Relaxed structures from a DFT study of these cases:
- an O vacancy with 2 N in place of 2 O beside it near the interface of amorphous HfO2 on amorphous In2O3
- an O vacancy near the interface of amorphous HfO2 on amorphous In2O3

They can include metastable forms and reference structures, such as a clean host or a free molecule. Learned potentials proposed many of the starting structures, and made any amorphous part.

A periodic cell (Hf40In52N2O155, charge +2, net moment 2 μB), relaxed in r2SCAN:
249
Lattice="11 0 0 0 11 0 0 0 26.2338" pbc="T T T"
Hf 7.558 8.146 0.015
O 0.055 9.587 0.105
O 1.554 1.08 0.211
O 9.476 7.144 0.179
Hf 5.442 5.476 0.267
O 5.797 9.5 0.294
In 9.513 0.001 0.458
O 3.769 6.481 0.514
O 10.844 4.593 0.604
O 7.579 0.869 0.686
In 1.713 5.718 0.829
O 2.666 3.727 0.962
O 2.888 9.851 1.036
In 0.73 2.81 1.226
In 5.652 0.366 1.42
In 4.212 8.288 1.447
O 8.619 9.293 1.549
O 3.809 1.354 1.645
O 6.424 7.267 1.564
O 9.945 1.731 1.707
In 10.751 8.423 1.942
In 7.993 2.803 2.015
O 5.508 4.668 2.057
O 1.608 7.478 2.138
In 2.205 0.188 2.481
O 6.129 2.066 2.64
In 4.198 3.124 2.708
O 8.24 4.705 2.948
O 1.11 4.984 2.92
O 0.262 10.255 3.103
O 1.369 2.012 3.155
In 7.452 9.139 3.246
O 5.618 10.182 3.233
In 6.501 5.936 3.385
O 4.259 7.525 3.427
In 10.135 5.346 3.494
O 9.975 7.464 3.658
In 10.34 1.354 3.801
In 2.361 6.532 3.873
O 8.321 1.956 4.017
O 3.517 4.523 4.198
In 6.383 0.946 4.534
O 7.152 7.557 4.454
O 2.729 10.592 4.492
O 4.389 2.001 4.642
O 10.448 3.421 4.557
In 1.572 3.646 4.612
In 4.281 9.068 4.881
O 7.928 10.386 4.866
In 0.857 9.665 5.11
In 8.37 3.568 5.44
O 6.455 4.992 5.368
O 2.271 8.106 5.364
O 9.298 5.492 5.607
O 1.334 5.606 5.621
In 8.96 7.526 5.593
O 10.72 0.508 5.666
In 4.828 3.723 5.797
In 3.247 0.902 6.124
O 6.775 2.36 6.178
O 5.14 10.691 6.168
O 1.849 2.57 6.386
O 10.37 8.895 6.442
In 9.001 10.56 6.611
O 4.656 7.9 6.653
In 10.797 5.006 7.019
In 2.675 6.742 7.05
In 6.071 6.316 7.1
O 7.608 7.863 7.16
O 4.229 5.19 7.257
O 9.696 3.143 7.37
In 0.351 1.6 7.498
O 4.253 2.347 7.452
O 1.898 10.888 7.548
In 6.044 1.352 7.828
In 5.759 9.31 7.88
O 7.436 10.742 8.066
O 1.606 5.039 8.18
O 10.107 6.498 8.32
O 10.142 0.1 8.361
In 3.003 3.612 8.532
O 7.312 5.138 8.581
O 1.719 7.717 8.619
In 0.353 9.253 8.562
O 4.732 10.942 8.981
In 8.271 7.167 9.089
O 5.991 7.631 9.126
O 1.537 2.153 9.343
In 8.722 3.493 9.291
In 2.673 0.311 9.547
O 6.67 2.369 9.564
In 0.708 6.08 9.736
O 9.563 8.855 9.704
O 10.458 4.368 9.97
In 8.652 10.804 9.964
O 4.068 4.119 10.217
In 6.054 4.481 10.155
O 1.334 9.995 10.437
O 9.365 1.802 10.615
In 5.615 0.806 10.807
O 6.686 9.986 10.87
In 0.38 2.899 11.065
O 7.92 7.288 11.209
In 5.694 7.976 11.178
O 3.628 1.026 11.311
O 7.852 4.27 11.275
O 3.583 7.412 11.256
O 0.465 7.163 11.482
O 1.665 4.727 11.569
O 5.731 5.86 11.76
In 9.68 8.268 11.824
In 2.012 8.604 11.827
In 3.65 5.398 11.946
O 9.034 10.296 12.046
In 8.292 2.593 12.383
O 6.712 1.226 12.483
O 0.998 1.635 12.747
In 7.672 5.835 12.763
O 10.243 3.674 12.884
In 3.102 2.146 12.957
In 0.228 5.52 12.985
In 10.512 0.063 13.229
O 4.367 3.708 13.171
O 5.798 8.674 13.214
In 7.165 10.267 13.165
O 0.196 9.101 13.326
O 9.502 6.79 13.43
O 3.09 9.044 13.566
O 9.242 1.58 13.997
O 7.186 3.567 14.137
O 3.96 6.107 14.225
O 1.508 4.043 14.344
O 3.609 1.008 14.609
Hf 0.116 2.692 14.623
O 6.683 6.069 14.601
Hf 4.513 8.106 14.726
O 8.679 9.266 14.663
Hf 5.357 4.367 14.805
O 0.791 6.551 14.752
In 2.208 10.431 14.786
O 6.823 0.357 15.113
O 0.462 0.578 15.113
Hf 10.431 8.086 15.111
Hf 7.863 2.224 15.539
Hf 2.388 5.575 15.564
O 9.667 3.637 15.666
O 1.163 8.932 15.801
O 6.147 8.467 15.89
O 3.555 3.914 16.017
O 3.809 9.768 16.114
Hf 4.872 0.635 16.207
O 5.843 2.63 16.195
O 9.196 6.549 16.292
O 3.298 7.219 16.432
Hf 8.003 10.068 16.416
Hf 7.111 6.85 16.457
O 9.026 0.852 16.553
O 5.648 5.378 16.725
O 0.894 2.369 16.753
O 10.014 9.468 16.885
Hf 10.932 0.635 17.259
Hf 9.333 4.751 17.267
O 7.976 3.244 17.434
O 1.631 5.087 17.397
Hf 2.288 8.626 17.432
O 6.226 10.768 17.492
O 3.579 1.082 17.651
Hf 2.569 3.192 17.682
O 7.822 8.399 17.766
Hf 6.197 3.983 17.987
O 0.639 7.564 18.145
O 1.424 10.507 18.066
O 7.588 5.624 18.272
O 4.474 3.165 18.573
O 10.533 4.453 18.807
Hf 9.887 8.645 18.81
O 8.533 10.418 18.779
O 10.27 1.465 19.058
Hf 6.64 9.683 19.085
Hf 0.956 5.853 19.346
Hf 2.905 0.171 19.42
O 1.822 2.013 19.365
O 3.055 8.923 19.366
O 5.812 7.906 19.458
N 2.526 4.556 19.664
O 9.008 7.197 19.891
O 4.925 10.498 19.971
O 6.067 4.451 20.114
Hf 0.173 2.948 20.186
Hf 7.057 6.439 20.238
O 10.462 9.845 20.315
Hf 8.999 0.53 20.437
Hf 4.2 3.428 20.539
O 7.147 1.651 20.564
O 0.458 7.37 20.686
O 3.745 1.44 21.035
Hf 4.335 8.464 21.02
O 7.294 10.156 21.049
O 0.175 4.89 21.18
O 9.485 2.479 21.283
O 8.332 5.157 21.327
O 1.935 10.663 21.29
Hf 5.713 0.594 21.636
O 5.451 6.861 21.651
Hf 7.409 3.414 21.76
Hf 0.863 9.003 21.778
N 3.102 4.51 21.907
Hf 9.806 6.542 21.861
O 7.787 7.636 22.002
O 0.926 2.501 22.063
O 2.738 7.902 22.111
O 5.436 2.671 22.22
O 9.316 0.133 22.411
O 4.798 9.839 22.451
O 10.021 8.527 22.675
Hf 2.297 1.116 22.76
Hf 8.138 9.528 22.96
Hf 1.2 4.49 23.077
O 6.4 4.695 23.122
Hf 10.11 1.84 23.348
O 0.505 6.434 23.263
O 8.102 2.684 23.448
Hf 6.647 6.641 23.435
O 6.708 0.212 23.51
Hf 4.396 4.364 23.636
O 2.922 2.804 23.816
O 0.727 0.615 23.866
O 9.011 6.351 23.866
O 1.196 8.994 23.878
O 10.62 3.716 24.088
Hf 2.652 7.258 24.145
O 4.684 6.35 24.16
O 6.576 8.596 24.228
O 3.301 0.241 24.306
O 2.514 5.21 24.441
Hf 5.108 10.125 24.58
Hf 10.502 7.885 24.736
O 8.861 9.274 24.916
O 9.225 1.19 25.032
O 3.565 8.833 25.017
Hf 7.276 1.876 25.128
O 5.354 1.047 25.543
O 4.992 3.77 25.492
In 9.296 4.941 25.489
O 7.015 6.291 25.503
Hf 1.847 10.226 25.481
O 1.226 7.221 25.647
In 3.438 2.165 25.872
O 7.83 3.565 26.192

A periodic cell (Hf40In52N2O155, charge +3, net moment 1 μB), relaxed in r2SCAN:
249
Lattice="11 0 0 0 11 0 0 0 26.2338" pbc="T T T"
Hf 5.398 5.572 0.136
Hf 7.695 8.115 0.235
O 5.84 9.502 0.237
O 9.519 7.153 0.309
O 10.871 4.533 0.422
O 3.69 6.547 0.358
O 1.003 0.825 0.53
In 9.791 0.184 0.667
O 7.705 0.842 0.746
In 1.66 5.684 0.789
O 2.636 3.697 0.871
O 2.778 9.77 1.085
In 0.706 2.844 1.308
In 5.678 0.378 1.37
In 4.229 8.316 1.381
O 3.744 1.34 1.538
O 6.283 7.231 1.515
O 8.644 9.34 1.655
O 9.859 1.967 1.899
O 5.433 4.684 1.928
In 10.714 8.37 1.907
In 7.899 2.874 2.002
O 1.554 7.386 2.097
In 2.101 0.192 2.457
O 6.066 2.068 2.611
In 4.17 3.116 2.647
O 0.98 4.854 2.83
O 0.161 10.233 3.042
O 8.117 4.73 3.081
O 1.319 2.012 3.228
O 5.552 10.235 3.216
In 7.435 9.319 3.312
In 6.236 6.05 3.352
O 4.255 7.503 3.391
In 10.073 5.364 3.531
O 10.056 7.462 3.714
In 2.327 6.512 3.804
In 10.243 1.508 3.949
O 8.203 2.054 4.079
O 3.473 4.563 4.101
O 7.145 7.622 4.339
O 2.63 10.619 4.496
In 6.28 1.018 4.588
O 4.298 2.053 4.621
In 1.575 3.638 4.585
O 10.411 3.523 4.775
In 4.198 9.103 4.835
O 7.845 10.507 4.942
In 0.739 9.636 5.02
In 8.073 3.785 5.274
O 6.275 5.125 5.329
O 2.212 8.114 5.262
O 1.298 5.622 5.521
In 8.879 7.584 5.538
O 9.165 5.556 5.644
O 10.683 0.52 5.704
In 4.722 3.761 5.801
In 3.175 0.922 6.139
O 5.048 10.729 6.134
O 6.639 2.5 6.215
O 1.806 2.608 6.392
O 10.3 8.915 6.433
O 4.572 7.965 6.634
In 8.957 10.594 6.667
In 10.762 4.888 6.826
In 2.606 6.777 6.945
O 7.547 7.924 7.109
O 4.114 5.245 7.206
In 5.959 6.384 7.166
O 4.183 2.383 7.47
In 0.324 1.653 7.567
O 1.863 10.966 7.641
O 9.818 3.185 7.655
In 6.019 1.503 7.949
In 5.66 9.434 7.853
O 1.489 5.058 8.109
O 7.377 10.84 8.081
O 10.092 0.154 8.404
O 1.553 7.753 8.435
In 2.941 3.687 8.53
O 9.815 6.026 8.467
In 0.416 9.45 8.549
O 7.191 5.203 8.603
O 4.696 0.01 9.035
In 8.183 7.284 9.033
O 5.946 7.756 9.08
O 1.522 2.213 9.391
In 9.032 4.039 9.421
In 2.697 0.416 9.649
In 0.612 6.229 9.563
O 9.63 8.827 9.615
O 6.498 2.343 9.769
In 8.62 10.899 9.99
O 4.031 4.337 10.121
In 6.063 4.403 10.193
O 1.391 10.002 10.44
O 9.428 1.911 10.649
O 10.711 4.603 10.582
O 6.676 10.045 10.885
In 5.539 0.841 10.975
In 5.699 8.03 11.145
In 0.428 2.734 11.181
O 3.612 7.433 11.242
O 7.954 7.375 11.152
O 7.932 4.313 11.293
O 0.631 7.089 11.438
O 3.563 1.153 11.453
O 5.792 5.91 11.694
In 9.793 8.251 11.71
In 3.726 5.425 11.948
In 2.062 8.624 11.851
O 9.081 10.256 11.992
O 1.967 4.226 12.083
In 8.345 2.597 12.427
O 6.797 1.199 12.564
In 7.699 5.939 12.692
In 0.235 5.396 12.794
O 0.978 1.478 12.868
O 10.293 3.562 13.046
In 3.009 2.43 13.084
O 4.628 3.704 13.093
O 5.877 8.648 13.199
O 0.241 9.02 13.241
In 7.241 10.242 13.177
O 9.578 6.775 13.326
In 10.476 10.954 13.319
O 3.184 9.103 13.551
O 9.214 1.462 14.06
O 7.29 3.508 14.219
O 3.998 6.119 14.154
O 6.745 6.08 14.534
O 0.851 6.393 14.631
O 3.591 1.146 14.745
Hf 0.115 2.56 14.707
O 1.61 3.784 14.663
Hf 4.582 8.104 14.697
O 8.773 9.256 14.669
In 2.277 10.491 14.741
Hf 5.492 4.354 14.756
Hf 10.479 7.952 15.013
O 6.818 0.274 15.198
O 0.458 0.451 15.197
Hf 2.486 5.541 15.5
Hf 7.908 2.149 15.614
O 9.701 3.527 15.735
O 1.194 8.851 15.678
O 3.745 3.928 15.887
O 6.219 8.444 15.874
O 3.827 9.77 16.107
O 9.266 6.492 16.209
Hf 4.929 0.597 16.257
O 5.912 2.544 16.3
Hf 7.188 6.812 16.417
O 3.391 7.198 16.356
Hf 8.025 9.987 16.464
O 9.042 0.766 16.639
O 5.776 5.356 16.685
O 0.917 2.193 16.893
O 10.085 9.396 16.918
Hf 10.953 0.429 17.276
Hf 9.388 4.714 17.27
Hf 2.291 8.55 17.3
Hf 2.678 3.058 17.397
O 8.066 3.171 17.514
O 1.962 5.064 17.477
O 6.204 10.631 17.577
O 3.626 1.103 17.793
O 7.89 8.3 17.77
Hf 6.285 3.962 17.979
O 0.7 7.435 18.101
O 1.554 10.413 18.073
O 7.691 5.579 18.228
O 4.417 3.456 18.492
O 10.648 4.463 18.745
Hf 9.949 8.536 18.816
O 8.535 10.315 18.798
O 10.507 1.299 19.132
Hf 6.646 9.508 19.135
O 3.16 8.7 19.217
Hf 1.167 5.789 19.303
O 5.862 7.668 19.382
O 2.077 3.233 19.453
Hf 3.08 10.842 19.459
O 9.119 7.072 19.868
O 6.195 4.356 20.062
O 4.97 10.309 20.076
Hf 0.161 2.937 20.151
Hf 7.196 6.28 20.215
O 10.478 9.749 20.309
Hf 9.029 0.476 20.412
Hf 4.103 3.353 20.419
O 7.214 1.626 20.538
N 3.045 5.741 20.47
O 0.572 7.344 20.648
O 3.714 1.418 20.738
Hf 4.133 7.576 20.698
O 7.281 10.109 21.039
O 0.308 4.836 21.106
O 1.938 10.622 21.169
O 9.509 2.423 21.271
O 8.487 5.029 21.29
N 3.194 4.878 21.516
Hf 5.721 0.585 21.585
O 5.581 6.575 21.604
Hf 7.475 3.36 21.752
Hf 9.908 6.472 21.842
Hf 0.883 8.977 21.782
O 1.02 2.352 21.931
O 7.883 7.524 21.951
O 5.393 2.721 22.059
O 2.87 7.99 22.179
O 9.359 0.055 22.362
O 10.051 8.462 22.674
O 4.253 10.828 22.745
Hf 2.503 0.995 22.771
Hf 1.304 4.374 22.944
Hf 8.095 9.471 22.881
O 6.536 4.679 23.137
O 0.563 6.341 23.195
Hf 10.225 1.706 23.282
O 6.793 0.222 23.442
Hf 4.507 4.399 23.449
Hf 6.718 6.68 23.443
O 8.226 2.656 23.463
O 3.018 2.86 23.489
O 6.215 8.724 23.646
O 0.839 0.507 23.79
O 9.089 6.237 23.869
O 1.191 8.922 23.891
O 10.763 3.6 23.962
O 4.763 6.353 24.14
O 2.639 5.187 24.205
Hf 2.696 7.263 24.18
Hf 5.081 10.228 24.542
Hf 10.476 7.811 24.726
O 3.141 0.515 24.817
O 8.577 8.943 24.808
O 9.383 1.037 25.016
O 3.534 8.941 24.977
Hf 7.456 1.726 25.102
O 4.965 3.855 25.35
In 9.361 4.694 25.277
O 5.508 1.102 25.52
O 7.018 6.424 25.476
Hf 1.761 10.185 25.524
O 1.211 7.13 25.593
In 3.591 2.287 25.809
O 7.864 3.494 26.134
O 10.901 9.457 26.218

A periodic cell (Hf40In52N2O155, charge +1, net moment 1 μB), relaxed in r2SCAN:
249
Lattice="11 0 0 0 11 0 0 0 26.2338" pbc="T T T"
Hf 7.558 8.168 0.024
Hf 5.3 5.372 0.083
O 0.041 9.591 0.073
O 1.545 1.09 0.155
O 9.449 7.143 0.158
O 5.774 9.515 0.246
In 9.498 0.035 0.436
O 3.739 6.508 0.496
O 10.836 4.575 0.556
O 7.542 0.902 0.66
In 1.681 5.723 0.813
O 2.681 3.75 0.909
O 2.874 9.844 1.022
In 0.738 2.81 1.207
In 5.623 0.382 1.399
In 4.254 8.306 1.418
O 8.641 9.36 1.519
O 3.781 1.375 1.612
O 9.935 1.754 1.69
O 6.535 7.507 1.71
O 5.502 4.725 1.937
In 10.718 8.465 1.934
In 7.972 2.804 1.974
O 1.541 7.461 2.121
In 2.218 0.186 2.491
O 6.108 2.094 2.623
In 4.217 3.148 2.665
O 1.069 4.945 2.881
O 8.184 4.673 3.038
O 1.337 2.01 3.133
O 0.26 10.273 3.09
In 7.394 9.108 3.185
O 5.573 10.206 3.205
In 6.398 6.004 3.34
O 4.263 7.501 3.39
In 10.115 5.37 3.48
O 9.877 7.473 3.593
In 10.315 1.372 3.811
In 2.361 6.525 3.817
O 8.3 1.954 3.976
O 3.513 4.535 4.134
In 6.368 0.933 4.543
O 7.043 7.59 4.493
O 2.716 10.607 4.503
O 4.373 2.009 4.624
O 10.429 3.455 4.641
In 1.585 3.623 4.569
O 7.922 10.368 4.827
In 4.281 9.064 4.859
In 0.835 9.675 5.098
In 8.225 3.68 5.255
O 6.392 5.026 5.325
O 2.262 8.109 5.299
In 8.886 7.591 5.531
O 1.348 5.61 5.551
O 9.253 5.552 5.586
O 10.712 0.529 5.679
In 4.8 3.724 5.78
In 3.261 0.908 6.144
O 5.124 10.684 6.145
O 6.779 2.385 6.17
O 1.864 2.589 6.371
O 10.342 8.896 6.427
In 8.976 10.583 6.6
O 4.62 7.92 6.663
In 10.812 4.954 6.855
In 2.671 6.756 6.977
In 6.041 6.343 7.11
O 4.186 5.208 7.202
O 7.595 7.9 7.151
In 0.353 1.649 7.524
O 4.265 2.37 7.461
O 9.852 3.209 7.592
O 1.896 10.935 7.602
In 6.096 1.465 7.918
In 5.713 9.388 7.875
O 1.548 5.057 8.145
O 7.433 10.793 8.081
O 10.126 0.139 8.369
In 2.999 3.666 8.511
O 9.862 6.049 8.484
O 1.594 7.739 8.467
In 0.426 9.422 8.539
O 7.242 5.187 8.611
O 4.727 10.988 9.021
In 8.208 7.273 9.077
O 5.985 7.722 9.123
O 1.553 2.198 9.371
In 9.056 4.029 9.394
In 2.716 0.39 9.617
In 0.657 6.218 9.608
O 6.527 2.34 9.741
O 9.664 8.814 9.66
In 8.674 10.874 9.973
O 4.052 4.313 10.141
In 6.085 4.404 10.187
O 1.407 9.992 10.441
O 9.458 1.896 10.643
O 10.726 4.584 10.565
In 5.564 0.827 10.928
O 6.69 10.018 10.903
In 0.446 2.739 11.166
O 7.981 7.355 11.207
In 5.719 8 11.179
O 7.952 4.31 11.284
O 3.625 7.409 11.276
O 3.583 1.122 11.429
O 0.655 7.066 11.5
O 5.812 5.882 11.738
In 9.813 8.234 11.766
In 2.079 8.623 11.858
In 3.74 5.406 11.969
O 9.097 10.254 12
O 1.977 4.207 12.106
In 8.35 2.593 12.404
O 6.796 1.208 12.532
In 7.738 5.895 12.732
O 0.976 1.51 12.882
In 0.286 5.394 12.903
In 3.025 2.392 13.035
O 10.271 3.593 13.058
O 4.61 3.698 13.115
In 7.229 10.244 13.144
O 5.853 8.654 13.226
O 0.256 9.041 13.298
In 10.473 10.979 13.323
O 9.607 6.764 13.389
O 3.164 9.1 13.574
O 9.205 1.495 14.06
O 7.275 3.529 14.197
O 3.997 6.119 14.23
O 6.77 6.072 14.571
O 3.559 1.147 14.718
Hf 0.085 2.594 14.724
O 1.498 3.908 14.711
O 0.882 6.469 14.714
Hf 4.562 8.118 14.728
O 8.771 9.258 14.655
Hf 5.466 4.364 14.773
In 2.251 10.487 14.767
O 6.809 0.294 15.143
Hf 10.511 7.995 15.075
O 0.428 0.463 15.199
Hf 7.885 2.19 15.609
Hf 2.482 5.565 15.613
O 9.653 3.546 15.781
O 1.221 8.902 15.768
O 3.696 3.904 15.88
O 6.218 8.453 15.88
O 3.857 9.789 16.093
Hf 4.936 0.607 16.203
O 5.888 2.586 16.26
O 9.262 6.495 16.293
Hf 7.175 6.818 16.443
O 3.378 7.233 16.447
Hf 8.017 9.996 16.418
O 9.005 0.784 16.611
O 5.722 5.384 16.698
O 0.866 2.206 16.86
O 10.062 9.39 16.918
Hf 10.898 0.458 17.285
Hf 9.348 4.718 17.34
Hf 2.645 3.018 17.406
Hf 2.313 8.603 17.413
O 6.248 10.705 17.521
O 7.997 3.195 17.552
O 1.97 4.997 17.579
O 3.652 1.087 17.739
O 7.859 8.342 17.765
Hf 6.205 3.996 18.003
O 0.742 7.513 18.145
O 1.508 10.501 18.093
O 7.615 5.612 18.283
O 4.367 3.422 18.49
O 10.673 4.476 18.771
Hf 9.942 8.54 18.849
O 8.572 10.355 18.782
O 10.414 1.349 19.122
Hf 6.684 9.605 19.093
Hf 1.214 5.835 19.438
O 3.098 8.916 19.359
Hf 3.002 0.038 19.456
O 2.043 2.658 19.467
O 5.815 7.842 19.461
O 8.951 7.184 19.919
O 4.962 10.447 19.947
Hf 0.116 2.957 20.149
O 6.072 4.407 20.104
Hf 7.026 6.382 20.267
O 10.456 9.796 20.321
Hf 8.996 0.485 20.438
Hf 3.996 3.431 20.447
N 2.923 5.268 20.405
O 7.113 1.586 20.549
O 0.397 7.364 20.63
O 3.685 1.349 21.002
Hf 4.324 8.343 21.024
O 7.299 10.105 21.042
O 0.235 4.861 21.148
O 9.419 2.454 21.244
O 1.872 10.639 21.235
O 8.358 5.09 21.3
Hf 5.671 0.568 21.607
Hf 7.343 3.386 21.699
O 5.452 6.818 21.694
N 3.103 4.801 21.762
Hf 9.784 6.499 21.845
Hf 0.834 8.972 21.778
O 0.87 2.468 22.019
O 7.767 7.572 22.018
O 5.32 2.684 22.12
O 2.691 7.899 22.112
O 9.294 0.096 22.4
O 4.787 9.769 22.405
Hf 2.236 1.083 22.723
O 9.987 8.486 22.664
Hf 8.101 9.486 22.944
Hf 1.191 4.442 23.048
O 6.383 4.668 23.078
O 0.462 6.4 23.242
Hf 10.051 1.826 23.317
O 8.029 2.637 23.397
Hf 4.316 4.333 23.419
O 6.656 0.195 23.469
Hf 6.643 6.595 23.476
O 2.843 2.797 23.733
O 0.672 0.596 23.835
O 8.943 6.319 23.874
O 1.162 8.98 23.867
O 10.571 3.71 24.028
Hf 2.629 7.217 24.126
O 3.271 0.217 24.246
O 4.669 6.278 24.186
O 6.56 8.576 24.209
O 2.491 5.164 24.411
Hf 5.078 10.1 24.541
Hf 10.476 7.883 24.726
O 8.844 9.276 24.895
O 9.175 1.207 25.01
O 3.539 8.808 24.984
Hf 7.208 1.893 25.099
O 4.979 3.674 25.319
O 5.311 1.015 25.512
In 9.29 4.914 25.458
Hf 1.832 10.214 25.469
O 6.922 6.31 25.587
O 1.202 7.197 25.614
In 3.411 2.165 25.802
O 7.797 3.576 26.155

A periodic cell (Hf40In52N2O155), relaxed in r2SCAN:
249
Lattice="11 0 0 0 11 0 0 0 26.2338" pbc="T T T"
Hf 7.632 8.216 0.054
O 0.079 9.624 0.117
Hf 5.424 5.392 0.187
O 9.541 7.226 0.234
O 1.583 1.04 0.285
O 5.84 9.52 0.311
In 9.564 0.066 0.432
O 10.926 4.605 0.568
O 3.843 6.482 0.635
O 7.613 0.944 0.69
In 1.774 5.735 0.755
O 2.752 3.73 1.004
O 2.938 9.777 1.077
In 0.803 2.842 1.279
In 5.709 0.382 1.435
In 4.371 8.302 1.48
O 8.67 9.406 1.575
O 3.853 1.333 1.668
O 9.998 1.777 1.706
O 6.616 7.485 1.775
In 10.713 8.418 1.928
In 8.03 2.806 2.001
O 5.584 4.703 2.035
O 1.514 7.398 2.166
In 2.236 0.165 2.47
O 6.159 2.096 2.662
In 4.243 3.14 2.693
O 1.123 4.896 2.917
O 8.283 4.659 3.04
O 0.291 10.237 3.118
O 1.408 1.978 3.19
In 7.459 9.04 3.243
O 5.647 10.176 3.241
In 6.557 5.935 3.396
O 4.271 7.509 3.443
In 10.187 5.353 3.536
O 9.876 7.462 3.649
In 10.373 1.319 3.791
In 2.386 6.493 3.842
O 8.353 1.889 3.996
O 3.544 4.51 4.203
In 6.417 0.903 4.522
O 2.757 10.558 4.497
O 4.405 1.976 4.641
O 10.465 3.388 4.581
In 1.595 3.615 4.626
O 7.096 7.533 4.578
In 4.306 9.041 4.892
O 7.938 10.316 4.878
In 0.881 9.636 5.112
In 8.386 3.54 5.386
O 6.477 4.947 5.372
O 2.283 8.065 5.354
O 9.311 5.476 5.632
O 1.318 5.58 5.605
In 8.951 7.509 5.626
O 10.739 0.478 5.669
In 4.852 3.686 5.795
In 3.266 0.874 6.117
O 6.808 2.315 6.162
O 5.165 10.664 6.184
O 1.871 2.545 6.404
O 10.389 8.863 6.449
In 9.018 10.536 6.606
O 4.66 7.873 6.666
In 10.793 4.958 7.039
In 2.679 6.702 7.028
In 6.084 6.292 7.072
O 4.243 5.158 7.249
O 7.613 7.841 7.215
O 9.696 3.087 7.357
In 0.364 1.557 7.493
O 4.277 2.317 7.451
O 1.92 10.853 7.532
In 6.058 1.303 7.801
In 5.777 9.262 7.902
O 7.452 10.707 8.075
O 1.625 4.999 8.158
O 10.119 6.481 8.328
O 10.163 0.049 8.364
In 3.017 3.571 8.53
O 7.306 5.105 8.571
O 1.732 7.672 8.605
In 0.336 9.18 8.573
O 4.74 10.9 8.972
In 8.266 7.107 9.117
O 5.963 7.584 9.152
O 1.559 2.098 9.335
In 8.704 3.439 9.269
In 2.677 0.24 9.538
O 6.664 2.337 9.54
In 0.738 6.032 9.731
O 9.541 8.815 9.716
O 10.472 4.301 9.883
In 8.653 10.762 9.964
O 4.067 4.071 10.233
In 6.046 4.465 10.152
O 1.344 9.93 10.433
O 9.35 1.753 10.59
In 5.627 0.771 10.783
O 6.674 9.944 10.88
In 0.386 2.85 11.023
O 7.85 4.241 11.25
O 7.883 7.231 11.223
In 5.676 7.941 11.206
O 3.64 0.971 11.296
O 3.558 7.378 11.292
O 1.649 4.724 11.489
O 0.419 7.14 11.45
O 5.707 5.818 11.776
In 9.633 8.223 11.835
In 1.98 8.559 11.884
In 3.628 5.359 11.984
O 9.011 10.261 12.051
In 8.292 2.564 12.364
O 6.694 1.214 12.472
O 1.024 1.58 12.718
O 10.266 3.604 12.779
In 7.623 5.766 12.811
In 3.14 2.082 12.944
In 0.181 5.476 12.913
In 10.492 0.017 13.249
O 4.332 3.687 13.223
O 5.795 8.659 13.247
In 7.155 10.266 13.194
O 0.178 9.066 13.298
O 9.449 6.736 13.426
O 3.094 9.026 13.598
O 9.243 1.553 13.971
O 7.182 3.625 14.09
O 3.902 6.092 14.239
O 1.505 4.038 14.26
O 3.616 0.999 14.638
Hf 0.181 2.623 14.552
O 6.614 6.09 14.637
O 0.801 6.609 14.556
O 8.709 9.297 14.685
Hf 4.527 8.054 14.758
In 2.228 10.4 14.849
Hf 5.323 4.394 14.87
O 6.839 0.367 15.116
O 0.48 0.534 15.105
Hf 10.437 8.09 15.1
O 9.711 3.642 15.442
Hf 7.899 2.329 15.538
Hf 2.249 5.583 15.557
O 1.166 8.859 15.801
O 6.114 8.416 15.957
O 3.435 4.005 16.102
O 3.83 9.742 16.14
Hf 4.93 0.637 16.203
O 5.862 2.644 16.18
O 9.233 6.595 16.289
Hf 7.131 6.837 16.545
O 3.22 7.128 16.501
Hf 8.05 10.131 16.451
O 9.038 0.935 16.561
O 0.85 2.396 16.696
O 5.636 5.357 16.744
O 10.046 9.546 16.92
Hf 9.803 4.798 17.027
O 0.848 5.219 17.056
Hf 10.945 0.678 17.327
O 8.076 3.52 17.281
Hf 2.277 8.606 17.478
O 6.258 10.796 17.503
O 3.64 1.125 17.664
Hf 2.635 3.032 17.711
O 7.845 8.453 17.772
O 1.487 10.5 17.977
Hf 6.295 4.082 18.083
O 0.637 7.622 18.219
O 7.389 5.836 18.403
O 4.523 3.287 18.586
O 8.543 10.465 18.805
Hf 9.897 8.686 18.854
O 10.196 1.533 19.044
O 10.312 4.497 18.958
Hf 6.655 9.724 19.119
O 1.69 1.793 19.256
Hf 0.855 5.795 19.338
Hf 2.902 0.156 19.445
N 2.198 4.284 19.373
O 3.074 8.953 19.379
O 5.801 7.986 19.536
O 8.986 7.297 19.967
O 4.939 10.578 19.981
Hf 0.234 2.989 20.137
O 6.032 4.528 20.218
Hf 7.038 6.502 20.328
O 10.516 9.909 20.316
Hf 8.997 0.599 20.464
O 7.156 1.718 20.568
Hf 4.014 3.613 20.556
O 0.46 7.378 20.714
O 3.7 1.559 21.007
Hf 4.344 8.551 21.068
O 7.298 10.208 21.072
O 0.186 4.928 21.234
O 9.522 2.514 21.304
O 2.01 10.653 21.319
O 8.351 5.201 21.358
Hf 5.695 0.701 21.633
Hf 7.395 3.482 21.768
O 5.45 7.003 21.77
Hf 0.879 9.016 21.788
Hf 9.836 6.555 21.899
O 1.004 2.536 22.019
N 3.191 4.725 21.99
O 7.81 7.665 22.096
O 2.748 7.963 22.119
O 5.421 2.705 22.277
O 9.331 0.163 22.419
O 4.782 9.962 22.47
O 10.044 8.555 22.701
Hf 2.314 1.137 22.79
Hf 1.331 4.511 23.027
Hf 8.153 9.569 22.975
O 6.423 4.753 23.143
Hf 10.134 1.899 23.324
O 0.565 6.476 23.31
O 6.725 0.276 23.516
O 8.114 2.756 23.457
Hf 6.641 6.684 23.515
Hf 4.388 4.336 23.581
O 0.722 0.669 23.846
O 2.915 2.787 23.904
O 9.045 6.376 23.942
O 1.221 9.04 23.882
O 10.681 3.739 24.055
Hf 2.682 7.235 24.113
O 4.704 6.308 24.278
O 6.598 8.658 24.25
O 3.293 0.242 24.374
O 2.497 5.209 24.577
Hf 5.128 10.16 24.581
Hf 10.549 7.922 24.753
O 8.892 9.316 24.934
O 9.223 1.246 25.015
O 3.619 8.813 24.992
Hf 7.27 1.923 25.109
In 9.398 4.877 25.427
O 5.061 3.678 25.488
Hf 1.908 10.156 25.529
O 5.383 1.027 25.57
O 6.984 6.384 25.619
O 1.31 7.338 25.669
In 3.454 2.133 25.885
O 7.871 3.618 26.195
